Relaxed structures: P-4m2 CdZnTe2(100) [zincblende (110)] on F-43m CdTe(110)

1 cell of CdZnTe2(100) on 1 of CdTe(110), with [010] along [1-10]; the film is strained by +4.2% and +2.3% in the plane and −2.0% along its normal. The learned potential PET-MAD placed the film on the substrate, for up to three pairs of terminations. DFT then relaxed up to 6 Å on each side of the interface, with the rest of the substrate held and the rest of the film rigid, and the same atoms of each slab alone.

The interface (15 Cd, 20 Te and 5 Zn atoms), relaxed in r2SCAN+rVV10:
40
Lattice="4.6152 0 0 0 6.5269 0 0 0 56" pbc="T T F"
Te 4.613 5.041 6.651
Cd 2.304 3.733 7.457
Cd 4.614 6.459 9.071
Te 2.305 1.579 9.199
Cd 2.308 3.264 11.461
Te 0 4.895 11.461
Cd 0 0 13.769
Te 2.308 1.632 13.769
Cd 2.308 3.264 16.077
Te 0 4.895 16.077
Cd 0 0 18.384
Te 2.308 1.632 18.384
Cd 2.308 3.264 20.692
Te 0 4.895 20.692
Cd 0 0 22.999
Te 2.308 1.632 22.999
Cd 2.297 3.241 25.325
Te 4.604 4.875 25.282
Te 2.285 1.617 27.645
Cd 4.595 6.489 27.599
Te 4.589 4.63 29.737
Zn 2.281 3.192 29.772
Te 2.277 1.627 31.921
Cd 4.588 6.465 31.906
Zn 2.274 3.182 34.081
Te 4.582 4.623 34.062
Te 2.273 1.621 36.236
Cd 4.581 6.45 36.234
Zn 2.275 3.172 38.407
Te 4.581 4.621 38.406
Te 2.273 1.621 40.577
Cd 4.581 6.45 40.575
Zn 2.275 3.172 42.748
Te 4.581 4.621 42.747
Te 2.273 1.621 44.917
Cd 4.581 6.45 44.916
Zn 2.271 3.162 47.125
Te 4.576 4.615 47.102
Cd 4.575 0.392 48.663
Te 2.268 1.777 49.349

The strained slab of P-4m2 CdZnTe2(100) [zincblende (110)] alone (5 Cd, 10 Te and 5 Zn atoms), relaxed in r2SCAN+rVV10:
20
Lattice="4.6152 0 0 0 6.5269 0 0 0 33.6" pbc="T T F"
Te 4.577 4.718 6.904
Zn 2.268 3.642 7.654
Cd 4.582 6.443 9.145
Te 2.271 1.607 9.298
Zn 2.27 3.197 11.449
Te 4.577 4.646 11.388
Te 2.273 1.621 13.582
Cd 4.581 6.45 13.581
Zn 2.275 3.172 15.753
Te 4.581 4.621 15.752
Te 2.273 1.621 17.923
Cd 4.581 6.45 17.922
Zn 2.275 3.172 20.094
Te 4.581 4.621 20.093
Te 2.273 1.621 22.264
Cd 4.581 6.45 22.263
Te 4.576 4.615 24.448
Zn 2.271 3.162 24.472
Cd 4.575 0.392 26.009
Te 2.268 1.777 26.696

The interface (15 Cd, 20 Te and 5 Zn atoms), relaxed in r2SCAN+rVV10:
40
Lattice="4.6152 0 0 0 6.5269 0 0 0 56" pbc="T T F"
Te 4.613 5.041 6.543
Cd 2.304 3.733 7.35
Cd 4.614 6.459 8.963
Te 2.305 1.579 9.092
Cd 2.308 3.264 11.354
Te 0 4.895 11.354
Cd 0 0 13.662
Te 2.308 1.632 13.662
Cd 2.308 3.264 15.969
Te 0 4.895 15.969
Cd 0 0 18.277
Te 2.308 1.632 18.277
Cd 2.308 3.264 20.584
Te 0 4.895 20.584
Cd 0 0 22.892
Te 2.308 1.632 22.892
Cd 2.313 3.273 25.183
Te 0.003 4.898 25.199
Te 2.298 1.625 27.471
Cd 4.605 6.52 27.52
Cd 2.302 3.234 29.79
Te 4.606 4.89 29.839
Te 2.294 1.377 31.929
Zn 4.601 6.466 31.966
Cd 2.3 3.206 34.104
Te 4.606 4.898 34.115
Te 2.294 1.375 36.268
Zn 4.603 6.453 36.269
Cd 2.294 3.204 38.438
Te 4.601 4.902 38.439
Te 2.294 1.375 40.609
Zn 4.603 6.453 40.61
Cd 2.294 3.204 42.779
Te 4.601 4.902 42.78
Te 2.294 1.375 44.95
Zn 4.603 6.453 44.951
Te 4.604 4.855 47.08
Cd 2.299 3.158 47.197
Zn 4.599 0.374 48.717
Te 2.293 1.46 49.457

The strained slab of P-4m2 CdZnTe2(100) [zincblende (110)] alone (5 Cd, 10 Te and 5 Zn atoms), relaxed in r2SCAN+rVV10:
20
Lattice="4.6152 0 0 0 6.5269 0 0 0 33.6" pbc="T T F"
Te 4.6 5.071 6.909
Cd 2.29 3.695 7.606
Zn 4.602 6.471 9.122
Te 2.291 1.392 9.168
Te 4.604 4.926 11.325
Cd 2.298 3.224 11.368
Te 2.294 1.375 13.503
Zn 4.603 6.453 13.504
Cd 2.294 3.204 15.672
Te 4.601 4.902 15.673
Te 2.294 1.375 17.844
Zn 4.603 6.453 17.845
Cd 2.294 3.204 20.013
Te 4.601 4.902 20.014
Te 2.294 1.375 22.185
Zn 4.603 6.453 22.185
Te 4.604 4.855 24.315
Cd 2.299 3.158 24.432
Zn 4.599 0.374 25.951
Te 2.293 1.46 26.691
